Relaxed structures from a DFT study of an N vacancy near the interface of Si4O5N2 on Si(001)

They can include metastable forms and reference structures, such as a clean host or a free molecule. Learned potentials proposed many of the starting structures, and made any amorphous part.

A periodic cell (H6N21O54Si154, net moment 1 μB), relaxed in r2SCAN:
235
Lattice="11.5491 0 0 0 11.5491 0 -0.5436 -0.5228 28.8671" pbc="T T T"
O 10.919 7.288 0.178
O 0.383 11.362 0.346
O 3.289 11.347 0.366
Si 9.227 3.784 0.507
O 5.114 5.998 0.59
Si 10.289 11.42 0.561
Si 4.559 7.518 0.656
Si 4.933 11.256 0.673
Si 4.804 3.281 0.859
Si 2.345 3.582 0.864
Si 9.477 7.448 1.025
Si 2.268 7.577 1.048
Si 1.833 11.363 1.166
Si 9.521 1.784 1.841
O 5.562 8.059 1.821
Si 5.396 5.191 2.036
Si 9.547 9.57 1.995
Si 5.461 1.496 2.134
Si 1.809 5.544 2.126
Si 9.358 5.473 2.177
Si 1.798 1.819 2.316
Si 5.522 9.641 2.305
Si 1.808 9.418 2.402
Si 7.55 1.71 3.279
Si 11.362 5.535 3.435
Si 7.365 5.557 3.379
Si 7.601 9.627 3.409
Si 11.305 1.844 3.452
Si 11.33 9.441 3.542
Si 3.655 5.581 3.579
Si 3.69 1.702 3.668
Si 3.681 9.547 3.76
Si 7.481 3.636 4.744
Si 7.477 7.567 4.692
Si 7.559 -0.083 4.828
Si 11.331 7.475 4.823
Si 11.337 11.431 4.81
Si 3.69 3.672 4.943
Si 11.354 3.693 4.885
Si 3.689 7.519 4.927
Si 3.633 11.425 5.078
Si 9.381 7.51 6.14
Si 5.636 3.661 6.235
Si 9.392 3.69 6.181
Si 1.709 7.519 6.205
Si 5.643 7.544 6.206
Si 5.648 11.408 6.243
Si 9.45 11.426 6.209
Si 1.73 3.673 6.251
Si 1.65 11.422 6.267
Si 1.688 9.463 7.546
Si 9.421 9.459 7.516
Si 1.711 1.769 7.623
Si 5.618 1.754 7.607
Si 9.438 1.779 7.582
Si 1.731 5.615 7.593
Si 5.639 5.615 7.569
Si 9.401 5.617 7.554
Si 5.615 9.467 7.571
Si 3.669 1.743 8.928
Si 3.686 5.624 8.926
Si 11.34 5.621 8.934
Si 3.635 9.482 8.873
Si 7.529 9.477 8.929
Si 11.337 9.474 8.909
Si 7.526 1.748 8.958
Si 11.351 1.769 8.965
Si 7.522 5.621 8.965
Si -0.187 -0.172 10.316
Si 3.65 -0.181 10.285
Si 7.518 -0.17 10.332
Si -0.185 3.686 10.299
Si 3.676 3.667 10.265
Si 7.513 3.672 10.285
Si -0.185 7.577 10.276
Si 3.649 7.589 10.26
Si 7.522 7.572 10.294
Si 9.429 3.638 11.622
Si 1.763 3.651 11.637
Si 5.588 3.677 11.634
Si 9.457 7.599 11.634
Si 5.571 7.654 11.614
Si 1.755 -0.181 11.687
Si 5.555 -0.17 11.665
Si 9.45 -0.162 11.69
Si 1.737 7.554 11.658
Si 9.475 5.608 12.844
Si 5.527 5.689 12.847
Si 5.557 1.75 13.017
Si 1.752 5.58 12.961
Si 1.742 1.748 13.056
Si 9.439 1.756 13.056
Si 1.793 9.456 13.082
Si 5.609 9.516 13.114
Si 9.446 9.486 13.078
Si 7.507 5.775 14.037
Si -0.216 5.436 14.244
Si 3.688 5.664 14.31
Si -0.187 1.706 14.436
Si 7.477 1.719 14.377
Si 3.669 1.805 14.435
Si -0.16 9.42 14.407
Si 3.705 9.45 14.524
Si 7.555 9.616 14.512
Si 7.327 3.856 15.274
Si -0.129 7.359 15.526
Si 7.524 7.542 15.591
Si 3.613 3.799 15.749
Si -0.191 -0.229 15.813
Si 3.731 -0.112 15.808
Si -0.258 3.612 15.824
Si 3.73 7.466 15.87
Si 7.634 -0.024 16.044
Si 9.076 3.856 16.723
Si 5.628 4.44 16.796
Si 9.483 7.07 16.768
Si 5.774 6.793 16.947
Si 1.682 6.873 16.923
Si 1.745 0.174 17.018
H 1.737 1.673 17.036
Si 1.702 4.368 17.06
Si 5.594 -0.058 17.276
N 9.28 5.416 17.409
Si 9.683 -0.03 17.491
O 8.32 2.741 17.739
O 1.372 7.842 18.223
O 5.385 10.1 18.19
O 6.065 3.949 18.34
N 5.67 1.345 18.37
N 9.769 7.618 18.406
O 1.972 3.705 18.547
O 6.266 6.966 18.51
O 9.484 10.224 18.453
O 10.229 1.118 18.568
Si 6.925 2.589 18.574
Si 9.691 5.993 18.945
Si 1.845 -0.061 19.349
Si 9.385 8.922 19.406
O 11.123 5.427 19.457
Si 4.441 9.934 19.528
N 3.57 -0.11 19.563
O 3.427 8.66 19.552
Si 4.558 1.315 19.719
Si 1.818 8.366 19.679
Si 7.126 7.056 19.884
N 1.048 1.477 19.958
Si 1.926 3.028 20.023
N 7.797 8.656 19.999
N 1.195 9.981 20.048
Si 10.871 1.315 20.068
O 7.447 2.305 20.071
N 8.473 5.917 20.125
N 3.498 2.502 20.531
O 1.364 7.091 20.668
O 10.373 9 20.742
O 7.604 -0.308 20.779
Si 0.442 5.697 20.809
O 5.424 9.716 20.795
O 10.612 -0.026 20.923
H 6.137 6.838 20.94
O 10.179 2.486 20.966
O 1.325 4.288 20.97
Si 7.031 9.75 21.049
Si 7.084 1.178 21.197
Si -0.105 10.164 21.165
N 5.401 1.126 21.252
Si 9.003 5.659 21.734
H 2.907 0.464 22.004
Si 3.912 1.53 21.988
N 10.74 5.903 22.014
O 8.633 4.168 22.244
Si 9.261 2.683 22.317
O 8.001 1.655 22.446
O 8.094 6.717 22.568
O 7.34 9.302 22.588
O 0.521 10.298 22.661
Si 7.243 7.861 23.325
O 5.647 7.502 23.379
O 4.079 1.87 23.562
O 10.14 2.506 23.66
H 1.221 4.805 23.731
Si 10.945 6.245 23.692
O 10.756 7.828 24.043
Si 0.981 10.858 24.13
O 2.51 -0.149 24.284
H 7.083 4.479 24.317
N 0.841 5.561 24.288
O 3.221 8.142 24.359
O 9.663 5.602 24.465
O 0.052 0.554 24.554
Si 4.713 7.592 24.696
Si 3.613 0.904 24.82
N 7.852 7.825 24.931
Si 10.544 1.689 24.999
N 7.131 5.062 25.14
N 0.856 9.502 25.154
Si 8.411 6.165 25.321
O 4.878 0.12 25.427
O 4.624 6.115 25.399
Si 10.879 8.782 25.36
O 9.779 9.954 25.496
Si 2.182 8.531 25.57
O 9.266 0.97 25.694
Si 3.611 3.545 25.792
N 5.387 8.672 25.848
O 3.099 1.979 25.928
Si 1.295 5.597 25.952
O -0.349 2.709 26.065
Si 7.068 8.895 26.057
N 7.271 10.623 26.084
Si 5.793 5.252 26.167
O 1.789 7.109 26.239
O 2.407 4.494 26.334
Si 8.904 11.065 26.309
Si 5.877 -0.082 26.708
N 5.096 3.776 26.673
O 10.871 7.896 26.707
O 2.95 9.404 26.68
N -0.01 5.242 27.029
N 8.863 6.18 26.959
Si 4.44 9.103 27.205
O 6.243 1.352 27.352
Si -0.278 3.577 27.436
Si 10.455 6.503 27.442
O 6.309 6.074 27.465
O 7.471 8.425 27.567
N 5.086 10.518 27.939
O 9.207 11.036 27.901
Si 5.807 2.816 27.951
Si 7.645 6.845 27.973
O 4.342 7.857 28.209
O 0.945 2.978 28.326
O 9.891 3.42 28.279
O 7.238 3.373 28.57
H 1.196 7.264 28.558

A periodic cell (H6N21O54Si154, charge -1), relaxed in r2SCAN:
235
Lattice="11.5491 0 0 0 11.5491 0 -0.5436 -0.5228 28.8671" pbc="T T T"
O 10.931 7.237 0.124
O 0.412 11.326 0.303
Si 1.887 3.733 0.415
O 3.339 11.299 0.362
Si 9.207 3.796 0.523
O 5.132 5.967 0.588
Si 10.321 11.4 0.553
Si 4.585 7.489 0.665
Si 4.98 11.239 0.674
Si 4.927 3.126 0.993
Si 9.5 7.42 0.992
Si 2.283 7.608 1.028
Si 1.866 11.391 1.131
Si 9.583 1.78 1.827
O 5.582 8.031 1.835
Si 5.412 5.116 2.007
Si 1.767 5.542 2.015
Si 9.584 9.543 1.978
Si 1.895 1.96 2.054
Si 5.636 1.391 2.206
Si 9.361 5.475 2.193
Si 5.558 9.62 2.294
Si 1.841 9.452 2.394
Si 7.675 1.646 3.334
Si 11.438 1.861 3.35
Si 11.381 5.546 3.41
Si 7.359 5.56 3.37
Si 7.639 9.606 3.404
Si 3.72 1.714 3.541
Si 3.633 5.543 3.489
Si 11.365 9.441 3.531
Si 3.713 9.55 3.751
Si 7.522 3.624 4.724
Si 7.509 7.553 4.692
Si 11.398 3.68 4.833
Si 11.357 7.475 4.813
Si 11.394 11.454 4.765
Si 3.71 3.653 4.877
Si 3.697 7.486 4.868
Si 7.64 11.42 4.863
Si 3.647 -0.086 5.02
Si 9.413 7.508 6.138
Si 1.765 3.662 6.214
Si 5.653 3.652 6.191
Si 9.437 3.678 6.15
Si 1.74 7.511 6.185
Si 5.648 7.532 6.172
Si 1.687 11.415 6.244
Si 5.668 11.413 6.202
Si 9.529 11.405 6.214
Si 5.657 5.604 7.54
Si 9.438 5.604 7.536
Si 9.474 9.447 7.523
Si 1.716 9.457 7.529
Si 5.625 9.467 7.533
Si 1.734 1.765 7.6
Si 5.638 1.752 7.578
Si 9.472 1.774 7.565
Si 1.759 5.603 7.569
Si 3.691 1.74 8.909
Si 7.547 1.747 8.932
Si 3.71 5.618 8.91
Si 7.545 5.613 8.938
Si 11.371 5.614 8.924
Si 3.659 9.479 8.86
Si 7.548 9.477 8.897
Si 11.378 9.462 8.915
Si 11.379 1.766 8.954
Si -0.164 -0.173 10.31
Si 3.667 -0.181 10.273
Si 7.532 -0.171 10.31
Si -0.163 3.68 10.292
Si 3.694 3.662 10.254
Si 7.532 3.668 10.269
Si -0.155 7.566 10.279
Si 3.67 7.585 10.25
Si 7.542 7.571 10.27
Si 1.782 3.648 11.634
Si 9.446 3.635 11.613
Si 5.607 3.674 11.623
Si 9.473 7.599 11.625
Si 5.594 7.652 11.604
Si 1.773 -0.178 11.684
Si 5.572 -0.168 11.653
Si 9.463 -0.162 11.678
Si 1.761 7.55 11.662
Si 9.487 5.606 12.837
Si 5.545 5.686 12.841
Si 5.569 1.748 13.013
Si 1.767 5.576 12.963
Si 1.754 1.748 13.06
Si 9.449 1.754 13.055
Si 1.807 9.461 13.085
Si 5.623 9.52 13.106
Si 9.457 9.491 13.075
Si 7.522 5.767 14.036
Si -0.207 5.439 14.246
Si 3.704 5.662 14.308
Si -0.178 1.709 14.442
Si 7.485 1.717 14.381
Si 3.682 1.809 14.439
Si -0.15 9.429 14.412
Si 3.72 9.461 14.526
Si 7.562 9.627 14.514
Si 7.328 3.852 15.281
Si -0.126 7.364 15.528
Si 7.528 7.547 15.579
Si -0.185 -0.221 15.833
Si 3.743 -0.101 15.823
Si -0.257 3.616 15.834
Si 3.621 3.802 15.757
Si 3.734 7.47 15.861
Si 7.631 -0.012 16.068
Si 9.069 3.857 16.737
Si 5.634 4.443 16.808
Si 9.48 7.084 16.768
Si 5.775 6.8 16.934
Si 1.688 6.879 16.922
Si 1.756 0.185 17.035
H 1.747 1.684 17.048
Si 1.707 4.37 17.072
Si 5.588 -0.035 17.318
N 9.265 5.429 17.398
Si 9.685 -0.015 17.517
O 8.315 2.76 17.778
O 1.38 7.86 18.215
O 5.365 10.119 18.219
N 5.664 1.353 18.437
O 6.061 3.96 18.359
N 9.748 7.627 18.414
O 6.257 7.006 18.493
O 9.482 10.236 18.473
O 10.221 1.132 18.604
Si 6.921 2.603 18.62
O 1.978 3.71 18.562
Si 9.66 5.997 18.939
Si 1.844 -0.044 19.371
O 11.096 5.424 19.437
Si 9.378 8.931 19.424
N 3.564 -0.09 19.622
O 3.414 8.676 19.575
Si 4.428 9.95 19.561
Si 1.803 8.38 19.679
Si 4.55 1.334 19.796
Si 7.102 7.075 19.877
N 1.042 1.49 19.981
Si 1.914 3.047 20.046
N 7.788 8.67 20.018
N 1.18 9.993 20.046
Si 10.867 1.322 20.106
O 7.443 2.321 20.119
N 8.425 5.906 20.102
N 3.483 2.534 20.58
O 1.328 7.103 20.655
O 7.574 -0.291 20.823
Si 0.399 5.713 20.797
O 10.371 9.008 20.756
O 5.413 9.726 20.822
O 10.603 -0.026 20.946
H 6.096 6.858 20.916
O 10.197 2.482 21.034
O 1.29 4.309 20.973
Si 7.019 9.757 21.079
Si -0.103 10.171 21.184
N 5.391 1.184 21.341
Si 7.078 1.201 21.257
Si 8.949 5.647 21.713
N 10.673 5.931 21.968
H 2.926 0.511 22.077
Si 3.895 1.609 22.074
O 8.615 4.156 22.246
Si 9.276 2.688 22.386
O 8.019 1.652 22.498
O 8.027 6.701 22.532
O 7.319 9.29 22.611
O 0.556 10.321 22.663
Si 7.2 7.837 23.327
O 5.606 7.481 23.367
O 3.975 2.018 23.645
H 1.143 4.88 23.617
Si 10.855 6.29 23.643
O 10.14 2.544 23.75
O 10.675 7.872 23.983
N 0.76 5.623 24.187
Si 0.997 10.867 24.151
O 2.509 -0.1 24.335
H 7.011 4.405 24.339
O 9.59 5.612 24.416
O 3.21 8.127 24.353
O 0.032 0.542 24.561
Si 4.693 7.558 24.706
Si 3.583 0.991 24.891
N 7.798 7.773 24.928
Si 10.559 1.683 25.072
N 0.851 9.479 25.137
N 7.069 4.963 25.179
Si 8.338 6.103 25.322
Si 10.859 8.778 25.328
O 4.891 0.213 25.423
O 4.606 6.083 25.395
O 9.766 9.947 25.49
Si 2.17 8.497 25.567
O 9.261 0.96 25.723
O 2.456 4.462 25.815
Si 1.277 5.564 25.823
N 5.361 8.66 25.841
O 3.011 1.919 26.079
Si 7.042 8.869 26.056
N 7.26 10.6 26.071
O -0.282 2.612 26.199
Si 5.704 5.168 26.198
O 1.788 7.055 26.2
Si 8.889 11.046 26.316
O 10.863 7.846 26.641
Si 5.885 -0.067 26.701
Si 3.274 3.4 26.718
O 2.928 9.357 26.695
N 4.975 3.734 26.811
N 8.854 6.138 26.934
N 0.016 5.197 26.961
Si 4.431 9.09 27.211
O 6.31 1.345 27.357
O 6.294 6.039 27.443
Si 10.461 6.453 27.386
Si -0.288 3.564 27.553
O 7.46 8.386 27.556
N 5.088 10.516 27.915
O 9.201 10.991 27.903
Si 7.634 6.799 27.956
Si 5.829 2.767 28.056
O 2.56 3.44 28.163
O 9.789 3.48 28.225
O 4.372 7.845 28.222
H 1.221 7.332 28.538
O 7.258 3.42 28.55

A periodic cell (H6N21O54Si154, charge -1), relaxed in r2SCAN:
235
Lattice="11.5491 0 0 0 11.5491 0 -0.5436 -0.5228 28.8671" pbc="T T T"
O 10.911 7.258 0.153
O 0.372 11.343 0.324
O 3.273 11.353 0.348
Si 4.654 3.3 0.498
O 5.148 6.026 0.546
Si 10.279 11.403 0.548
Si 9.309 3.787 0.557
Si 4.926 11.3 0.646
Si 4.568 7.529 0.656
Si 2.274 3.588 0.949
Si 9.464 7.413 0.994
Si 2.266 7.568 1.047
Si 1.82 11.364 1.151
Si 9.507 1.764 1.844
O 5.547 8.085 1.828
Si 5.365 5.08 1.921
Si 5.387 1.62 2.017
Si 9.533 9.545 1.97
Si 1.743 5.557 2.143
Si 9.347 5.479 2.211
Si 1.724 1.804 2.326
Si 5.515 9.677 2.284
Si 1.802 9.419 2.391
Si 7.479 1.734 3.212
Si 7.304 5.555 3.333
Si 7.589 9.63 3.393
Si 11.257 1.813 3.478
Si 3.651 5.556 3.517
Si 11.331 5.564 3.471
Si 11.316 9.435 3.529
Si 3.663 1.72 3.616
Si 3.678 9.555 3.745
Si 7.46 3.644 4.71
Si 7.463 7.563 4.668
Si 7.534 -0.059 4.786
Si 11.311 7.493 4.846
Si 11.306 11.413 4.824
Si 3.668 3.673 4.914
Si 11.332 3.691 4.882
Si 3.691 7.502 4.881
Si 3.624 11.447 5.042
Si 9.354 7.526 6.142
Si 1.717 3.675 6.239
Si 5.618 3.663 6.208
Si 9.365 3.697 6.167
Si 1.717 7.522 6.187
Si 5.631 7.547 6.184
Si 5.635 11.415 6.217
Si 9.41 11.427 6.202
Si 1.646 11.425 6.25
Si 9.387 5.624 7.545
Si 1.691 9.466 7.534
Si 9.394 9.467 7.519
Si 1.702 1.771 7.612
Si 5.607 1.759 7.588
Si 9.422 1.786 7.571
Si 1.723 5.619 7.581
Si 5.627 5.616 7.55
Si 5.603 9.473 7.551
Si 3.662 1.746 8.918
Si 7.512 1.753 8.949
Si 3.679 5.628 8.917
Si 11.33 5.629 8.924
Si 3.632 9.488 8.869
Si 7.508 9.481 8.928
Si 11.329 9.483 8.893
Si 11.34 1.774 8.954
Si 7.507 5.624 8.956
Si -0.19 -0.166 10.308
Si 3.647 -0.174 10.282
Si 7.506 -0.164 10.328
Si -0.19 3.692 10.291
Si 3.671 3.671 10.259
Si 7.505 3.676 10.28
Si -0.192 7.587 10.268
Si 3.645 7.593 10.256
Si 7.51 7.574 10.291
Si 9.425 3.643 11.618
Si 1.758 3.657 11.632
Si 5.583 3.681 11.632
Si 9.45 7.606 11.63
Si 5.565 7.657 11.617
Si 1.751 -0.173 11.684
Si 5.55 -0.162 11.668
Si 9.444 -0.157 11.684
Si 1.731 7.562 11.654
Si 9.474 5.614 12.842
Si 5.527 5.692 12.851
Si 5.556 1.756 13.022
Si 1.749 5.587 12.959
Si 1.741 1.754 13.057
Si 9.438 1.76 13.056
Si 1.793 9.464 13.083
Si 5.607 9.522 13.117
Si 9.443 9.494 13.078
Si 7.508 5.777 14.041
Si -0.217 5.442 14.246
Si 3.688 5.67 14.312
Si -0.186 1.712 14.44
Si 7.478 1.725 14.383
Si 3.669 1.812 14.441
Si -0.16 9.428 14.409
Si 3.706 9.46 14.531
Si 7.554 9.625 14.519
Si 7.33 3.861 15.285
Si -0.124 7.365 15.528
Si 7.53 7.548 15.594
Si -0.183 -0.224 15.822
Si 3.74 -0.1 15.821
Si -0.258 3.617 15.831
Si 3.615 3.807 15.754
Si 3.737 7.472 15.875
Si 7.635 -0.013 16.06
Si 9.076 3.862 16.739
Si 5.63 4.445 16.806
Si 9.49 7.081 16.775
Si 1.689 6.88 16.927
Si 1.755 0.179 17.032
H 1.739 1.678 17.047
Si 5.785 6.799 16.956
Si 1.706 4.372 17.067
Si 5.597 -0.042 17.305
N 9.29 5.427 17.414
Si 9.694 -0.022 17.503
O 8.321 2.756 17.767
O 1.385 7.854 18.225
O 5.386 10.11 18.206
N 5.676 1.347 18.419
O 6.062 3.954 18.352
N 9.783 7.629 18.413
O 6.292 6.976 18.513
O 9.499 10.234 18.467
O 10.242 1.127 18.58
Si 6.926 2.6 18.605
O 1.984 3.705 18.551
Si 9.709 6.002 18.949
Si 1.862 -0.054 19.366
Si 9.405 8.931 19.421
O 11.144 5.437 19.453
N 3.582 -0.103 19.603
O 3.44 8.666 19.562
Si 4.452 9.941 19.551
Si 1.83 8.373 19.684
Si 4.566 1.322 19.779
Si 7.149 7.064 19.892
N 1.063 1.482 19.968
Si 1.94 3.035 20.033
N 7.815 8.668 20.011
Si 10.886 1.318 20.081
O 7.444 2.325 20.105
N 8.494 5.921 20.128
N 1.208 9.986 20.052
N 3.508 2.523 20.557
O 1.38 7.096 20.668
O 7.596 -0.29 20.798
Si 0.458 5.702 20.812
O 10.396 9.008 20.756
O 5.44 9.717 20.811
O 10.627 -0.025 20.933
H 6.153 6.841 20.94
O 10.196 2.487 20.978
O 1.339 4.295 20.971
Si 7.046 9.758 21.068
Si 7.087 1.196 21.235
Si -0.079 10.172 21.185
N 5.404 1.161 21.321
Si 9.028 5.66 21.74
N 10.764 5.895 22.016
H 2.934 0.51 22.057
Si 3.913 1.599 22.056
O 8.652 4.168 22.243
Si 9.286 2.686 22.336
O 8.025 1.66 22.47
O 8.112 6.724 22.55
O 7.366 9.302 22.6
O 0.572 10.325 22.666
Si 7.255 7.852 23.326
O 5.66 7.506 23.356
O 4.004 2.019 23.617
O 10.167 2.507 23.675
H 1.245 4.761 23.731
Si 10.98 6.217 23.703
O 10.796 7.803 24.039
Si 1.033 10.874 24.151
O 2.547 -0.097 24.32
H 7.152 4.391 24.282
N 0.875 5.521 24.288
O 3.24 8.125 24.34
O 9.679 5.578 24.443
O 0.07 0.548 24.566
Si 4.726 7.553 24.683
Si 3.607 1.016 24.883
N 7.858 7.785 24.925
Si 10.559 1.675 25.014
N 7.143 5.005 25.082
N 0.886 9.493 25.143
O 4.635 6.054 25.317
Si 8.411 6.115 25.301
O 4.928 0.25 25.422
Si 10.911 8.766 25.352
O 9.803 9.93 25.482
Si 2.209 8.511 25.557
O 9.273 0.941 25.675
N 5.39 8.641 25.838
Si 1.376 5.553 25.948
O 3.011 1.95 26.041
O -0.352 2.687 26.094
Si 5.769 5.151 26.088
Si 7.071 8.855 26.052
N 7.282 10.578 26.051
O 1.828 7.085 26.223
O 2.531 4.478 26.251
Si 8.91 11.033 26.291
Si 5.926 -0.066 26.685
N 5.164 3.671 26.653
O 10.895 7.872 26.693
O 2.965 9.399 26.662
Si 3.446 3.281 26.942
N 8.886 6.134 26.931
N 0.045 5.226 27.018
Si 4.455 9.112 27.192
O 6.453 1.31 27.346
O 6.31 6.037 27.357
Si 10.478 6.472 27.418
Si -0.235 3.574 27.452
O 7.479 8.375 27.555
Si 5.983 2.78 27.943
Si 7.635 6.779 27.929
N 5.089 10.546 27.905
O 9.202 11.006 27.884
O 4.353 7.883 28.217
O 1.006 2.984 28.317
O 9.979 3.442 28.348
O 7.383 3.401 28.544
H 1.194 7.268 28.558

A periodic cell (H6N21O54Si154, net moment 1 μB), relaxed in r2SCAN:
235
Lattice="11.5491 0 0 0 11.5491 0 -0.5436 -0.5228 28.8671" pbc="T T T"
O 10.911 7.253 0.138
O 0.384 11.329 0.287
O 3.313 11.326 0.33
Si 1.919 3.711 0.394
Si 9.252 3.797 0.536
Si 10.292 11.391 0.535
O 5.085 5.979 0.587
Si 4.55 7.511 0.639
Si 4.953 11.226 0.634
Si 5.327 3.2 1.036
Si 9.473 7.429 0.991
Si 2.251 7.627 0.998
Si 1.839 11.382 1.106
Si 9.539 1.767 1.821
O 5.544 8.033 1.824
Si 1.757 5.554 1.981
Si 9.558 9.551 1.974
Si 1.824 1.935 2.064
Si 5.424 5.232 2.051
Si 5.563 1.345 2.223
Si 9.348 5.486 2.192
Si 5.535 9.624 2.28
Si 1.817 9.455 2.379
Si 7.629 1.659 3.332
Si 11.38 1.874 3.359
Si 7.37 5.592 3.403
Si 11.374 5.555 3.4
Si 7.616 9.622 3.395
Si 3.66 1.748 3.547
Si 3.599 5.558 3.492
Si 11.344 9.451 3.52
Si 3.688 9.563 3.735
Si 7.492 3.635 4.729
Si 7.497 7.585 4.707
Si 11.377 3.698 4.834
Si 11.348 7.487 4.803
Si 11.375 11.461 4.76
Si 3.684 3.676 4.889
Si 3.68 7.507 4.865
Si 7.608 11.43 4.861
Si 3.62 -0.075 5.006
Si 9.415 3.691 6.15
Si 9.407 7.522 6.137
Si 1.738 3.675 6.221
Si 5.63 3.665 6.198
Si 1.724 7.524 6.183
Si 5.628 7.545 6.173
Si 1.667 11.43 6.241
Si 5.639 11.429 6.199
Si 9.507 11.423 6.205
Si 5.639 5.618 7.543
Si 9.421 5.617 7.535
Si 1.703 9.469 7.526
Si 5.601 9.481 7.532
Si 9.461 9.463 7.518
Si 1.718 1.775 7.602
Si 5.619 1.763 7.582
Si 9.455 1.786 7.564
Si 1.742 5.618 7.571
Si 3.674 1.75 8.912
Si 7.532 1.757 8.931
Si 3.693 5.628 8.913
Si 7.529 5.625 8.938
Si 11.354 5.624 8.924
Si 3.642 9.49 8.863
Si 7.532 9.491 8.89
Si 11.364 9.475 8.913
Si 11.363 1.775 8.954
Si -0.175 -0.164 10.311
Si 3.655 -0.172 10.276
Si 7.521 -0.162 10.309
Si -0.175 3.69 10.293
Si 3.682 3.672 10.256
Si 7.519 3.678 10.268
Si -0.169 7.577 10.277
Si 3.656 7.594 10.252
Si 7.528 7.583 10.267
Si 9.434 3.642 11.613
Si 1.77 3.656 11.635
Si 5.596 3.682 11.624
Si 9.46 7.607 11.623
Si 5.582 7.66 11.603
Si 1.763 -0.171 11.686
Si 5.562 -0.161 11.654
Si 9.452 -0.155 11.677
Si 1.749 7.558 11.662
Si 9.477 5.614 12.836
Si 5.536 5.693 12.841
Si 5.562 1.755 13.013
Si 1.758 5.584 12.964
Si 1.747 1.754 13.061
Si 9.441 1.76 13.053
Si 1.799 9.467 13.085
Si 5.615 9.526 13.107
Si 9.448 9.497 13.074
Si 7.513 5.773 14.038
Si -0.216 5.443 14.244
Si 3.697 5.668 14.309
Si -0.185 1.712 14.441
Si 7.479 1.722 14.381
Si 3.676 1.812 14.439
Si -0.158 9.432 14.411
Si 3.713 9.463 14.527
Si 7.556 9.629 14.514
Si 7.324 3.857 15.283
Si -0.129 7.368 15.527
Si 7.524 7.55 15.583
Si -0.187 -0.22 15.83
Si 3.74 -0.098 15.823
Si -0.262 3.619 15.831
Si 3.618 3.806 15.755
Si 3.732 7.473 15.866
Si 7.629 -0.01 16.066
Si 9.068 3.858 16.738
Si 5.631 4.443 16.811
Si 9.479 7.085 16.768
Si 5.774 6.799 16.941
Si 1.684 6.88 16.923
Si 1.754 0.183 17.034
H 1.742 1.682 17.048
Si 1.704 4.371 17.069
Si 5.589 -0.037 17.316
N 9.272 5.429 17.4
Si 9.684 -0.016 17.514
O 8.315 2.76 17.777
O 1.375 7.852 18.22
O 5.367 10.115 18.215
N 5.668 1.348 18.438
O 6.06 3.955 18.359
N 9.755 7.628 18.412
O 6.265 6.995 18.5
O 9.48 10.237 18.474
O 10.224 1.132 18.599
Si 6.923 2.6 18.62
O 1.976 3.707 18.556
Si 9.676 5.999 18.939
Si 1.848 -0.049 19.37
O 11.11 5.429 19.442
Si 9.381 8.931 19.422
N 3.568 -0.096 19.621
O 3.418 8.67 19.569
Si 4.431 9.944 19.557
Si 1.808 8.375 19.681
Si 4.555 1.328 19.795
Si 7.116 7.067 19.88
N 1.048 1.485 19.978
Si 1.92 3.04 20.039
N 7.794 8.665 20.019
N 1.187 9.989 20.049
Si 10.872 1.319 20.099
O 7.445 2.316 20.12
N 8.448 5.907 20.108
N 3.489 2.53 20.574
O 1.341 7.099 20.664
O 7.576 -0.298 20.83
Si 0.42 5.705 20.8
O 10.374 9.004 20.756
O 5.415 9.718 20.82
O 10.607 -0.027 20.942
H 6.117 6.845 20.925
O 10.201 2.479 21.027
O 1.306 4.301 20.973
Si 7.02 9.75 21.077
Si -0.101 10.169 21.179
N 5.392 1.18 21.345
Si 7.08 1.195 21.258
Si 8.975 5.636 21.714
N 10.703 5.899 21.988
H 2.926 0.513 22.08
Si 3.895 1.611 22.068
O 8.623 4.151 22.251
Si 9.28 2.681 22.376
O 8.023 1.647 22.498
O 8.059 6.686 22.545
O 7.317 9.275 22.611
O 0.55 10.321 22.665
Si 7.213 7.819 23.317
O 5.621 7.444 23.363
O 3.962 2.029 23.643
O 10.146 2.537 23.741
H 1.178 4.811 23.664
Si 10.893 6.237 23.664
O 10.721 7.822 24.007
Si 0.998 10.866 24.146
N 0.795 5.555 24.233
O 2.511 -0.103 24.338
H 7.015 4.412 24.321
O 3.212 8.11 24.338
O 9.618 5.579 24.442
O 0.044 0.543 24.575
Si 4.694 7.536 24.686
Si 3.585 0.992 24.88
N 7.815 7.755 24.921
Si 10.56 1.681 25.061
N 0.856 9.479 25.135
N 7.076 4.956 25.171
Si 8.354 6.089 25.317
Si 10.872 8.763 25.328
O 4.902 0.218 25.4
O 4.589 6.058 25.383
Si 2.177 8.499 25.549
O 9.775 9.935 25.47
O 9.268 0.954 25.721
N 5.368 8.64 25.819
Si 1.289 5.565 25.875
Si 7.051 8.849 26.035
N 7.267 10.577 26.037
O 3.028 1.906 26.094
O 2.44 4.449 26.068
O -0.291 2.626 26.189
Si 5.708 5.166 26.177
O 1.794 7.065 26.204
Si 8.894 11.032 26.291
Si 5.902 -0.087 26.66
O 10.858 7.857 26.661
O 2.939 9.365 26.67
Si 3.327 3.334 26.817
N 5.02 3.708 26.804
N 8.847 6.127 26.941
N 0.011 5.217 26.991
Si 4.439 9.09 27.178
O 6.375 1.318 27.309
O 6.279 6.03 27.437
Si 10.446 6.466 27.401
Si -0.239 3.574 27.53
O 7.451 8.379 27.545
Si 7.619 6.795 27.948
N 5.089 10.521 27.888
O 9.177 10.977 27.886
Si 5.978 2.769 27.955
O 4.372 7.857 28.205
O 9.922 3.464 28.339
O 2.799 3.192 28.365
O 7.397 3.433 28.415
H 1.189 7.36 28.511
